Relaxed structures from a DFT study of interstitial O at the coincidence interface of tetragonal WSi2(110) with Si-terminated 3C-SiC(111)

They can include metastable forms and reference structures, such as a clean host or a free molecule. Learned potentials proposed many of the starting structures, and made any amorphous part.

A periodic cell (C36OSi84W24), relaxed in r2SCAN with the first 30 atoms held:
145
Lattice="9.0288 0 0 4.4595 7.8506 0 -0.4558 -0.2653 24.1476" pbc="T T T"
Si -0.055 -0.036 20.827
Si 7.448 2.585 20.827
Si 1.467 2.605 20.884
Si 4.468 2.589 20.877
Si 2.936 5.221 20.877
Si 5.922 5.197 20.877
Si 2.953 -0.04 21.004
Si 5.972 -0.029 20.993
Si 8.93 5.203 21.004
C 8.975 1.719 21.373
C 4.418 4.322 21.438
C 2.96 1.753 21.627
C 5.986 1.76 21.574
C 7.391 4.273 21.568
C 10.493 4.323 21.627
C 5.844 6.931 21.568
C 8.92 6.942 21.581
C 11.993 6.951 21.574
Si 8.912 1.683 23.246
Si 4.374 4.296 23.319
Si 4.36 1.635 23.593
W 6.633 2.965 23.634
Si 11.082 5.598 23.593
W 4.332 6.918 23.634
Si 2.108 0.339 23.692
Si 6.671 0.378 23.738
W 2.113 2.98 23.669
Si 8.842 4.28 23.692
Si 6.616 5.601 23.697
W 8.863 6.909 23.809
Si 1.426 0.002 1.736
Si 5.95 2.63 1.716
Si 10.474 2.617 1.686
Si 3.671 3.912 1.681
Si 8.19 3.893 1.738
Si 12.709 6.529 1.717
Si 5.974 -0.001 1.802
W 3.704 1.3 1.793
W 8.219 1.306 1.799
W 5.926 5.226 1.775
W 10.445 5.23 1.793
Si 8.175 6.535 1.803
Si 2.575 0.675 4.007
Si 7.1 0.678 4.015
Si 4.812 1.975 4.012
Si 9.33 1.976 4.02
W 2.552 3.285 4.021
W 7.066 3.286 4.021
Si 4.801 4.595 3.999
Si 9.322 4.596 4.011
Si 7.036 5.896 4.007
Si 11.556 5.898 4.01
W 4.781 7.208 4.021
W 9.298 7.212 4.048
Si 1.437 0.036 6.276
Si 5.951 0.034 6.305
W 3.693 1.341 6.275
W 8.204 1.345 6.271
Si 5.945 2.655 6.273
Si 10.456 2.654 6.284
Si 3.655 3.951 6.273
Si 8.183 3.958 6.279
W 5.916 5.269 6.25
W 10.428 5.274 6.279
Si 8.178 6.586 6.293
Si 12.676 6.579 6.272
Si 4.821 2.031 8.543
W 2.531 3.322 8.512
W 7.064 3.322 8.488
Si 4.773 4.63 8.498
Si 7.032 5.952 8.501
W 4.745 7.246 8.475
Si 2.567 0.712 8.57
Si 7.082 0.718 8.607
Si 9.32 2.016 8.592
Si 9.316 4.627 8.579
Si 11.533 5.938 8.579
W 9.286 7.259 8.581
W 5.905 5.298 10.608
Si 1.337 0.06 10.674
W 3.73 1.523 10.706
W 8.195 1.372 10.781
Si 5.921 2.745 10.813
Si 8.174 3.934 10.781
Si 3.654 4 10.77
W 10.421 5.282 10.819
Si 8.143 6.421 10.816
Si 3.666 6.576 10.809
Si 6.012 0.085 10.986
Si 1.439 2.682 11.091
O 7.824 7.714 11.94
Si 4.433 2.497 13.244
Si 5.948 5.175 13.155
Si -0.058 -0.006 13.289
Si 7.505 2.497 13.258
Si 2.84 5.165 13.253
Si 9.079 5.17 13.318
Si 5.976 -0.048 13.365
Si 1.466 2.538 13.449
Si 3.024 -0.107 13.576
C 4.419 4.288 13.829
C 7.489 4.296 13.85
C 5.913 6.909 13.941
C 11.953 6.912 13.94
C 2.977 1.647 14.049
C 5.969 1.698 13.961
C 8.986 1.681 14.049
C 10.491 4.264 14.089
C 8.996 6.878 14.087
Si 5.968 1.692 15.842
Si 4.437 4.298 15.762
Si 7.473 4.306 15.792
Si 5.921 6.915 15.85
Si 11.951 6.916 15.845
Si 2.977 1.681 15.919
Si 8.98 1.687 15.908
Si 10.479 4.297 15.928
Si 8.973 6.902 15.933
C 5.951 3.448 16.429
C 1.465 0.805 16.52
C 4.487 0.804 16.541
C 7.464 0.806 16.49
C 2.973 3.431 16.508
C 8.958 3.439 16.515
C 4.425 6.029 16.454
C 7.441 6.042 16.498
C 10.47 6.043 16.557
Si 5.95 3.45 18.329
Si 4.425 6.051 18.343
Si 1.461 0.823 18.392
Si 4.471 0.811 18.425
Si 7.461 0.818 18.367
Si 2.961 3.446 18.376
Si 8.959 3.449 18.388
Si 7.441 6.058 18.404
Si 10.444 6.063 18.433
C -0.053 -0.057 18.963
C 1.459 2.582 19.004
C 4.46 2.562 19.006
C 7.446 2.57 18.96
C 2.925 5.19 19.013
C 5.933 5.186 18.994
C 2.951 -0.045 19.077
C 5.983 -0.044 19.084
C 8.941 5.174 19.08

A periodic cell (C36OSi84W24), relaxed in r2SCAN with the first 30 atoms held:
145
Lattice="9.0288 0 0 4.4595 7.8506 0 -0.4558 -0.2653 24.1476" pbc="T T T"
Si -0.055 -0.036 20.827
Si 7.448 2.585 20.827
Si 1.467 2.605 20.884
Si 4.468 2.589 20.877
Si 2.936 5.221 20.877
Si 5.922 5.197 20.877
Si 2.953 -0.04 21.004
Si 5.972 -0.029 20.993
Si 8.93 5.203 21.004
C 8.975 1.719 21.373
C 4.418 4.322 21.438
C 2.96 1.753 21.627
C 5.986 1.76 21.574
C 7.391 4.273 21.568
C 10.493 4.323 21.627
C 5.844 6.931 21.568
C 8.92 6.942 21.581
C 11.993 6.951 21.574
Si 8.912 1.683 23.246
Si 4.374 4.296 23.319
Si 4.36 1.635 23.593
W 6.633 2.965 23.634
Si 11.082 5.598 23.593
W 4.332 6.918 23.634
Si 2.108 0.339 23.692
Si 6.671 0.378 23.738
W 2.113 2.98 23.669
Si 8.842 4.28 23.692
Si 6.616 5.601 23.697
W 8.863 6.909 23.809
Si 1.458 2.569 1.684
Si 5.964 2.58 1.716
Si 8.204 3.842 1.737
Si 3.684 3.864 1.684
Si 3.694 6.478 1.715
Si 5.898 7.801 1.739
W 3.714 1.252 1.795
W 8.232 1.253 1.802
W 5.939 5.176 1.776
W 10.456 5.182 1.794
Si 8.189 6.484 1.802
Si 10.447 7.798 1.802
Si 2.6 0.577 4.011
Si 7.123 0.581 4.009
Si 4.836 1.878 4.014
Si 9.353 1.88 4.018
W 2.576 3.189 4.019
W 7.089 3.193 4.024
Si 4.827 4.501 3.999
Si 9.348 4.503 4.012
Si 7.058 5.799 4.009
Si 11.581 5.802 4.017
W 4.804 7.113 4.027
W 9.321 7.116 4.05
W 3.722 1.203 6.286
W 8.232 1.202 6.266
Si 1.466 2.514 6.274
Si 5.976 2.511 6.269
Si 3.693 3.813 6.264
Si 8.217 3.82 6.276
W 5.955 5.127 6.266
W 10.473 5.123 6.286
Si 3.688 6.442 6.289
Si 8.218 6.443 6.295
Si 5.924 7.74 6.279
Si 10.446 7.738 6.305
Si 9.324 1.83 8.518
W 2.573 3.135 8.537
W 7.097 3.143 8.493
Si 4.823 4.452 8.497
Si 7.095 5.771 8.523
W 4.807 7.073 8.512
Si 2.619 0.514 8.562
Si 7.121 0.524 8.611
Si 4.856 1.824 8.565
Si 9.366 4.449 8.583
Si 11.581 5.75 8.613
W 9.345 7.062 8.568
W 5.959 5.116 10.619
Si 1.509 2.19 10.661
Si 3.792 3.783 10.737
Si 8.132 3.794 10.734
W 3.754 1.157 10.807
W 8.248 1.17 10.755
Si 5.99 2.509 10.8
Si 3.722 6.379 10.842
Si 5.944 7.639 10.821
W 10.51 5.055 10.903
Si 8.204 6.389 10.852
Si 10.48 7.673 11.031
O 10.474 3.153 12.014
Si 4.397 2.572 13.248
Si 5.948 5.257 13.151
Si -0.065 0.103 13.261
Si 3.029 0.123 13.281
Si 7.507 2.601 13.258
Si 2.862 5.297 13.317
Si 5.989 0.028 13.362
Si 9.033 5.324 13.351
Si 1.451 2.74 13.626
C 4.419 4.374 13.833
C 5.943 7.032 13.839
C 5.964 1.788 13.924
C 7.486 4.39 13.856
C 8.989 1.797 14.045
C 8.94 7.045 14.013
C 11.966 7.03 13.98
C 2.938 1.8 14.08
C 10.466 4.464 14.166
Si 5.962 1.768 15.831
Si 4.434 4.373 15.769
Si 7.47 4.383 15.8
Si 5.939 7.009 15.783
Si 2.963 1.77 15.93
Si 8.972 1.768 15.914
Si 8.941 7.01 15.883
Si 11.951 7.002 15.858
Si 10.466 4.423 15.985
C 5.948 3.516 16.426
C 4.44 6.111 16.43
C 1.458 0.876 16.51
C 4.475 0.891 16.529
C 7.459 0.889 16.491
C 2.962 3.522 16.523
C 8.954 3.518 16.529
C 7.436 6.122 16.474
C 10.446 6.164 16.566
Si 5.947 3.491 18.329
Si 4.431 6.098 18.33
Si 1.457 0.864 18.386
Si 4.467 0.858 18.419
Si 7.458 0.866 18.369
Si 2.957 3.497 18.385
Si 8.955 3.494 18.398
Si 7.438 6.105 18.391
Si 10.433 6.126 18.437
C -0.056 -0.018 18.958
C 1.456 2.62 19.004
C 4.456 2.603 19.004
C 7.444 2.611 18.964
C 2.921 5.24 19.006
C 5.933 5.225 18.988
C 2.948 -0.006 19.07
C 5.978 0.007 19.088
C 8.937 5.218 19.077

A periodic cell (C36OSi84W24), relaxed in r2SCAN with the first 30 atoms held:
145
Lattice="9.0288 0 0 4.4595 7.8506 0 -0.4558 -0.2653 24.1476" pbc="T T T"
Si -0.055 -0.036 20.827
Si 7.448 2.585 20.827
Si 1.467 2.605 20.884
Si 4.468 2.589 20.877
Si 2.936 5.221 20.877
Si 5.922 5.197 20.877
Si 2.953 -0.04 21.004
Si 5.972 -0.029 20.993
Si 8.93 5.203 21.004
C 8.975 1.719 21.373
C 4.418 4.322 21.438
C 2.96 1.753 21.627
C 5.986 1.76 21.574
C 7.391 4.273 21.568
C 10.493 4.323 21.627
C 5.844 6.931 21.568
C 8.92 6.942 21.581
C 11.993 6.951 21.574
Si 8.912 1.683 23.246
Si 4.374 4.296 23.319
Si 4.36 1.635 23.593
W 6.633 2.965 23.634
Si 11.082 5.598 23.593
W 4.332 6.918 23.634
Si 2.108 0.339 23.692
Si 6.671 0.378 23.738
W 2.113 2.98 23.669
Si 8.842 4.28 23.692
Si 6.616 5.601 23.697
W 8.863 6.909 23.809
Si 1.477 2.576 1.686
Si 5.981 2.587 1.716
Si 8.221 3.849 1.734
Si 3.702 3.87 1.679
Si 3.712 6.485 1.714
Si 5.917 7.808 1.736
W 3.734 1.26 1.793
W 8.253 1.262 1.796
W 5.957 5.182 1.775
W 10.476 5.189 1.791
Si 8.206 6.491 1.8
Si 10.465 7.806 1.797
Si 2.637 0.593 4.011
Si 7.162 0.598 4.006
Si 4.87 1.893 4.01
Si 9.394 1.896 4.008
W 2.612 3.205 4.02
W 7.123 3.206 4.02
Si 4.86 4.514 4
Si 9.383 4.514 4.006
Si 7.091 5.811 4.002
Si 11.618 5.815 4.007
W 4.842 7.128 4.022
W 9.357 7.13 4.041
W 3.776 1.219 6.281
W 8.298 1.231 6.259
Si 1.521 2.534 6.283
Si 6.024 2.535 6.271
Si 3.74 3.826 6.282
Si 8.27 3.838 6.265
W 6.001 5.145 6.261
W 10.522 5.147 6.279
Si 3.747 6.464 6.272
Si 8.26 6.461 6.266
Si 5.983 7.767 6.28
Si 10.499 7.763 6.279
Si 7.216 0.603 8.508
W 7.171 3.175 8.489
Si 4.883 4.47 8.508
Si 7.147 5.796 8.503
W 4.878 7.104 8.503
W 9.405 7.104 8.525
Si 2.685 0.564 8.591
Si 4.919 1.845 8.587
Si 9.443 1.862 8.594
W 2.652 3.152 8.555
Si 9.42 4.47 8.553
Si 11.66 5.762 8.554
W 6.011 5.14 10.621
Si 10.786 7.548 10.601
W 8.314 1.193 10.745
Si 8.222 6.349 10.749
Si 1.569 -0.118 10.792
Si 6.107 2.618 10.759
Si 3.763 3.785 10.825
Si 8.294 3.819 10.782
W 10.545 5.103 10.794
Si 3.847 6.394 10.812
W 3.825 1.137 10.886
Si 1.555 2.472 11.127
O 5.488 0.24 11.916
Si 8.89 0.074 13.25
Si 5.905 5.236 13.157
Si 2.942 0.082 13.329
Si 4.327 2.576 13.32
Si 7.45 2.568 13.285
Si 9.002 5.246 13.299
Si 11.806 5.227 13.252
Si 5.866 0.041 13.524
Si 1.402 2.611 13.461
C 4.364 4.375 13.847
C 7.435 4.361 13.861
C 5.862 7.002 13.859
C 11.866 6.99 13.929
C 5.898 1.794 13.998
C 8.855 6.971 14.034
C 8.921 1.749 14.056
C 2.889 1.755 14.116
C 10.414 4.346 14.084
Si 4.389 4.362 15.775
Si 7.428 4.361 15.805
Si 5.886 6.987 15.796
Si 11.895 6.973 15.844
Si 2.915 1.744 15.946
Si 8.931 1.741 15.912
Si 5.914 1.766 15.883
Si 10.424 4.359 15.926
Si 8.877 6.966 15.903
C 5.905 3.512 16.45
C 4.386 6.097 16.43
C 1.413 0.853 16.523
C 4.431 0.858 16.544
C 7.414 0.86 16.495
C 2.923 3.499 16.519
C 8.913 3.49 16.521
C 7.379 6.095 16.491
C 10.399 6.111 16.533
Si 5.922 3.485 18.342
Si 4.4 6.089 18.333
Si 4.441 0.841 18.428
Si 7.433 0.849 18.372
Si 1.431 0.851 18.392
Si 2.931 3.485 18.381
Si 8.933 3.48 18.392
Si 7.408 6.091 18.401
Si 10.407 6.101 18.422
C -0.08 -0.029 18.963
C 1.435 2.609 19.003
C 4.433 2.591 19.005
C 7.422 2.599 18.963
C 2.897 5.227 19.005
C 5.905 5.218 18.994
C 2.924 -0.018 19.077
C 5.956 -0.015 19.083
C 8.914 5.203 19.075

A periodic cell (C36OSi84W24), relaxed in r2SCAN with the first 30 atoms held:
145
Lattice="9.0288 0 0 4.4595 7.8506 0 -0.4558 -0.2653 24.1476" pbc="T T T"
Si -0.055 -0.036 20.827
Si 7.448 2.585 20.827
Si 1.467 2.605 20.884
Si 4.468 2.589 20.877
Si 2.936 5.221 20.877
Si 5.922 5.197 20.877
Si 2.953 -0.04 21.004
Si 5.972 -0.029 20.993
Si 8.93 5.203 21.004
C 8.975 1.719 21.373
C 4.418 4.322 21.438
C 2.96 1.753 21.627
C 5.986 1.76 21.574
C 7.391 4.273 21.568
C 10.493 4.323 21.627
C 5.844 6.931 21.568
C 8.92 6.942 21.581
C 11.993 6.951 21.574
Si 8.912 1.683 23.246
Si 4.374 4.296 23.319
Si 4.36 1.635 23.593
W 6.633 2.965 23.634
Si 11.082 5.598 23.593
W 4.332 6.918 23.634
Si 2.108 0.339 23.692
Si 6.671 0.378 23.738
W 2.113 2.98 23.669
Si 8.842 4.28 23.692
Si 6.616 5.601 23.697
W 8.863 6.909 23.809
Si 1.448 -0.011 1.733
Si 1.468 2.605 1.684
Si 5.973 2.617 1.712
Si 3.694 3.9 1.674
Si 8.213 3.88 1.733
Si 3.703 6.516 1.712
Si 5.998 -0.014 1.796
W 3.727 1.289 1.787
W 8.244 1.293 1.792
W 5.95 5.214 1.771
W 10.468 5.219 1.787
Si 8.198 6.522 1.8
Si 2.621 0.65 4.003
Si 7.145 0.655 4.009
Si 4.857 1.951 4
Si 9.373 1.951 4.006
W 2.595 3.261 4.007
W 7.109 3.263 4.014
Si 4.848 4.572 3.991
Si 9.366 4.573 4.003
Si 7.079 5.87 3.999
Si 11.602 5.875 4
W 4.826 7.185 4.014
W 9.343 7.189 4.036
Si 3.727 3.92 6.243
Si 1.498 -0.003 6.262
Si 6.02 -0.001 6.293
W 3.755 1.305 6.26
W 8.266 1.307 6.265
Si 1.487 2.616 6.265
Si 6.006 2.617 6.269
Si 8.244 3.919 6.262
W 5.982 5.232 6.252
W 10.496 5.236 6.26
Si 3.719 6.545 6.269
Si 8.245 6.55 6.275
Si 2.658 0.663 8.524
W 2.631 3.282 8.464
W 7.143 3.26 8.494
Si 4.856 4.577 8.49
Si 9.396 4.6 8.524
Si 7.13 5.901 8.501
W 4.841 7.216 8.493
W 9.386 7.214 8.544
Si 7.17 0.669 8.596
Si 4.894 1.962 8.566
Si 9.397 1.965 8.593
Si 11.629 5.902 8.566
W 5.984 5.234 10.607
Si 1.574 -0.064 10.714
Si 1.651 2.713 10.69
Si 8.228 4.016 10.714
W 3.773 1.321 10.784
Si 6.053 2.67 10.828
Si 3.756 3.937 10.8
W 10.518 5.245 10.784
Si 8.232 6.543 10.808
Si 3.789 6.561 10.828
W 8.35 1.356 10.893
Si 6.055 0.021 11.007
O 9.96 2.292 12.1
Si 5.909 5.19 13.146
Si -0.148 -0.01 13.342
Si 2.976 0.03 13.285
Si 4.338 2.486 13.261
Si 7.424 2.491 13.342
Si 2.782 5.16 13.261
Si 9.003 5.188 13.285
Si 5.937 -0.049 13.358
Si 1.32 2.519 13.683
C 4.374 4.296 13.814
C 7.437 4.302 13.856
C 5.892 6.957 13.856
C 5.882 1.69 13.977
C 8.894 6.927 13.967
C 11.882 6.895 13.977
C 2.884 1.697 14.096
C 10.406 4.284 14.096
C 8.853 1.649 14.194
Si 4.396 4.309 15.756
Si 7.43 4.314 15.8
Si 5.899 6.945 15.8
Si 2.922 1.692 15.944
Si 5.91 1.692 15.861
Si 10.421 4.32 15.944
Si 8.899 6.93 15.86
Si 11.897 6.918 15.861
Si 8.898 1.674 16.003
C 5.909 3.453 16.43
C 4.399 6.047 16.43
C 1.418 0.809 16.542
C 4.429 0.808 16.539
C 7.388 0.795 16.541
C 8.91 3.449 16.542
C 2.926 3.454 16.512
C 7.398 6.057 16.472
C 10.397 6.067 16.539
Si 5.924 3.454 18.33
Si 4.407 6.06 18.331
Si 1.436 0.823 18.405
Si 4.44 0.811 18.425
Si 7.421 0.815 18.396
Si 2.934 3.458 18.377
Si 8.932 3.458 18.405
Si 7.416 6.067 18.392
Si 10.405 6.075 18.425
C -0.079 -0.054 18.968
C 1.438 2.587 19.007
C 4.435 2.566 19.002
C 7.42 2.574 18.968
C 2.9 5.204 19.002
C 5.912 5.192 18.988
C 2.927 -0.044 19.081
C 5.948 -0.042 19.095
C 8.914 5.182 19.081

A periodic cell (C36Si84W24), relaxed in r2SCAN with the first 30 atoms held:
144
Lattice="9.0288 0 0 4.4595 7.8506 0 -0.4558 -0.2653 24.1476" pbc="T T T"
Si -0.055 -0.036 20.827
Si 7.448 2.585 20.827
Si 1.467 2.605 20.884
Si 4.468 2.589 20.877
Si 2.936 5.221 20.877
Si 5.922 5.197 20.877
Si 2.953 -0.04 21.004
Si 5.972 -0.029 20.993
Si 8.93 5.203 21.004
C 8.975 1.719 21.373
C 4.418 4.322 21.438
C 2.96 1.753 21.627
C 5.986 1.76 21.574
C 7.391 4.273 21.568
C 10.493 4.323 21.627
C 5.844 6.931 21.568
C 8.92 6.942 21.581
C 11.993 6.951 21.574
Si 8.912 1.683 23.246
Si 4.374 4.296 23.319
Si 4.36 1.635 23.593
W 6.633 2.965 23.634
Si 11.082 5.598 23.593
W 4.332 6.918 23.634
Si 2.108 0.339 23.692
Si 6.671 0.378 23.738
W 2.113 2.98 23.669
Si 8.842 4.28 23.692
Si 6.616 5.601 23.697
W 8.863 6.909 23.809
Si 1.453 2.596 1.696
Si 5.958 2.608 1.727
Si 3.677 3.891 1.693
Si 8.196 3.871 1.747
Si 3.689 6.507 1.727
Si 5.892 7.83 1.747
W 3.71 1.279 1.804
W 8.225 1.283 1.812
W 5.933 5.204 1.786
W 10.451 5.209 1.804
Si 8.183 6.513 1.812
Si 10.441 7.827 1.811
Si 2.589 0.633 4.03
Si 7.114 0.636 4.033
Si 4.825 1.933 4.032
Si 9.343 1.934 4.04
W 2.564 3.243 4.038
W 7.078 3.244 4.043
Si 4.814 4.553 4.02
Si 9.336 4.554 4.03
Si 7.047 5.852 4.025
Si 11.57 5.856 4.032
W 4.794 7.167 4.042
W 9.311 7.17 4.064
Si 1.455 -0.028 6.308
Si 5.973 -0.028 6.328
W 3.706 1.283 6.299
W 8.223 1.282 6.297
Si 1.445 2.592 6.314
Si 5.959 2.59 6.308
Si 3.675 3.889 6.305
Si 8.201 3.895 6.308
W 5.935 5.205 6.282
W 10.453 5.204 6.299
Si 3.673 6.518 6.308
Si 8.196 6.521 6.313
W 7.08 3.239 8.525
Si 4.795 4.541 8.538
Si 7.075 5.869 8.547
W 4.791 7.172 8.525
Si 2.589 0.634 8.605
Si 7.107 0.632 8.639
Si 4.826 1.927 8.614
Si 9.344 1.934 8.634
W 2.552 3.236 8.562
Si 9.337 4.553 8.605
Si 11.566 5.86 8.614
W 9.32 7.175 8.562
W 5.938 5.207 10.642
Si 1.459 -0.039 10.818
W 3.713 1.279 10.83
W 8.22 1.28 10.802
Si 5.967 2.628 10.847
Si 3.675 3.889 10.829
Si 8.194 3.903 10.818
W 10.452 5.213 10.83
Si 3.709 6.506 10.847
Si 8.169 6.506 10.846
Si 5.979 -0.025 11.029
Si 1.444 2.591 11.098
Si 5.947 5.212 13.164
Si -0.072 0.024 13.27
Si 3.033 0.051 13.289
Si 4.404 2.515 13.264
Si 7.492 2.541 13.27
Si 2.84 5.202 13.264
Si 9.049 5.227 13.289
Si 5.982 -0.022 13.368
Si 1.454 2.597 13.459
C 4.418 4.322 13.83
C 7.482 4.335 13.855
C 5.942 6.98 13.855
C 5.959 1.728 13.954
C 8.973 1.718 14.038
C 11.952 6.944 13.954
C 8.945 6.957 13.989
C 2.949 1.725 14.081
C 10.463 4.327 14.081
Si 5.959 1.721 15.841
Si 4.432 4.33 15.762
Si 7.468 4.338 15.791
Si 11.946 6.946 15.841
Si 5.938 6.966 15.791
Si 2.961 1.72 15.922
Si 8.972 1.718 15.903
Si 10.465 4.34 15.922
Si 8.94 6.954 15.865
C 5.946 3.476 16.429
C 4.437 6.069 16.429
C 1.456 0.835 16.514
C 4.473 0.837 16.529
C 7.457 0.836 16.488
C 2.961 3.474 16.511
C 8.951 3.469 16.514
C 7.435 6.078 16.474
C 10.443 6.091 16.53
Si 5.946 3.467 18.327
Si 4.429 6.073 18.327
Si 1.456 0.839 18.386
Si 4.465 0.828 18.415
Si 7.458 0.836 18.365
Si 2.955 3.47 18.374
Si 8.956 3.467 18.385
Si 7.438 6.08 18.388
Si 10.432 6.089 18.415
C -0.056 -0.041 18.962
C 1.456 2.598 19.004
C 4.455 2.579 19.003
C 7.444 2.587 18.962
C 2.921 5.215 19.003
C 5.933 5.204 18.99
C 2.947 -0.029 19.074
C 5.978 -0.025 19.081
C 8.937 5.192 19.074

A slab (C36OSi84W24, net moment 2.7 μB), relaxed in r2SCAN with the first 30 atoms held:
145
Lattice="9.0288 0 0 4.4595 7.8506 0 0 0 34.72" pbc="T T F"
Si 7.448 2.585 14.011
Si 13.433 7.814 14.011
Si 4.469 2.589 14.061
Si 10.497 2.604 14.068
Si 5.922 5.197 14.061
Si 11.966 5.221 14.061
Si 8.931 5.202 14.188
Si 7.412 7.81 14.188
Si 10.431 7.822 14.177
C 8.975 1.719 14.557
C 4.418 4.321 14.622
C 2.96 1.752 14.811
C 5.986 1.759 14.758
C 7.391 4.272 14.752
C 10.493 4.323 14.811
C 5.844 6.931 14.752
C 8.92 6.942 14.765
C 11.994 6.95 14.758
Si 8.912 1.682 16.43
Si 4.374 4.296 16.503
Si 4.36 1.635 16.777
W 6.633 2.964 16.818
Si 11.082 5.598 16.777
W 4.332 6.918 16.818
Si 2.108 0.339 16.876
Si 6.671 0.378 16.922
W 2.113 2.98 16.853
Si 8.843 4.28 16.876
Si 6.616 5.601 16.881
W 8.863 6.908 16.993
O 2.945 2.824 5.295
Si 7.472 2.625 6.409
Si 1.702 2.617 6.52
Si 4.211 2.615 6.503
Si 5.943 5.192 6.498
Si 8.973 5.196 6.515
Si 11.968 5.259 6.506
Si 4.451 7.823 6.471
Si 10.419 7.816 6.452
Si 7.443 7.82 6.635
C 5.882 1.762 6.935
C 9.067 1.768 6.947
C 4.423 4.34 7.117
C 7.459 4.332 7.125
C 10.496 4.342 7.137
C 5.925 6.929 7.148
C 11.952 7.005 7.118
C 8.959 6.93 7.165
C 2.967 1.634 7.392
Si 5.932 1.731 8.952
Si 9.009 1.738 8.96
Si 4.435 4.338 9.013
Si 7.457 4.338 9.02
Si 10.478 4.344 9.038
Si 11.946 6.965 9.009
Si 5.929 6.947 9.051
Si 8.948 6.947 9.06
Si 2.965 1.689 9.18
C 7.47 0.876 9.569
C 5.942 3.462 9.623
C 8.972 3.466 9.642
C 4.416 6.075 9.647
C 1.432 0.833 9.7
C 4.496 0.826 9.723
C 2.95 3.468 9.691
C 7.443 6.076 9.688
C 10.457 6.084 9.685
Si 7.463 0.853 11.508
Si 5.945 3.457 11.521
Si 8.966 3.462 11.546
Si 4.419 6.075 11.534
Si 1.441 0.842 11.576
Si 4.477 0.824 11.608
Si 2.947 3.471 11.563
Si 7.442 6.08 11.592
Si 10.437 6.083 11.59
C 7.452 2.59 12.128
C 13.42 7.815 12.137
C 4.451 2.577 12.182
C 10.481 2.596 12.181
C 5.93 5.201 12.169
C 8.943 5.187 12.244
C 11.945 5.212 12.188
C 7.405 7.826 12.249
C 10.451 7.825 12.242
Si 10.027 2.33 19.027
Si 3.221 3.623 19.024
W 3.253 1.012 19.135
W 7.768 1.015 19.144
Si 5.502 2.341 19.058
Si 7.74 3.603 19.079
W 5.478 4.937 19.119
W 9.995 4.941 19.135
Si 7.726 6.245 19.143
Si 12.261 6.24 19.058
Si 5.435 7.562 19.08
Si 9.983 7.559 19.142
Si 2.133 0.364 21.36
Si 6.658 0.367 21.359
Si 4.369 1.665 21.363
Si 8.889 1.666 21.369
W 2.11 2.975 21.376
W 6.622 2.976 21.38
Si 4.361 4.286 21.355
Si 8.879 4.286 21.36
Si 6.589 5.582 21.36
Si 11.115 5.587 21.362
W 4.339 6.898 21.38
W 8.853 6.9 21.399
W 3.252 1.012 23.637
W 7.768 1.013 23.638
Si 5.503 2.322 23.639
Si 10.02 2.323 23.639
Si 3.229 3.626 23.636
Si 7.744 3.627 23.638
W 5.479 4.936 23.637
W 9.996 4.936 23.637
Si 7.729 6.245 23.645
Si 12.247 6.247 23.639
Si 5.46 7.552 23.638
Si 9.977 7.554 23.646
Si 2.135 0.361 25.93
Si 6.651 0.362 25.932
Si 4.368 1.661 25.93
Si 8.883 1.661 25.93
W 2.11 2.974 25.886
W 6.624 2.974 25.886
Si 4.364 4.286 25.93
Si 8.879 4.286 25.93
Si 6.597 5.585 25.931
Si 11.113 5.586 25.93
W 4.339 6.899 25.886
W 8.853 6.899 25.886
W 3.252 1.011 28.063
W 7.767 1.011 28.064
W 5.481 4.936 28.064
W 9.996 4.936 28.063
Si 5.537 2.341 28.22
Si 10.051 2.341 28.22
Si 3.196 3.606 28.22
Si 7.711 3.606 28.22
Si 7.766 6.266 28.22
Si 12.281 6.266 28.22
Si 5.426 7.531 28.22
Si 9.94 7.531 28.221
